Relaxed crystal structures

CsSbF6 (R-3m), relaxed in r2SCAN:
{"group": "R-3m", "cell": {"a": 8.044, "c": 8.118}, "sites": [["Sb", "3a", 0, 0, 0], ["Cs", "3b", 0, 0, 0.5], ["F", "18h", 0.1099, 0.2198, 0.137]]}
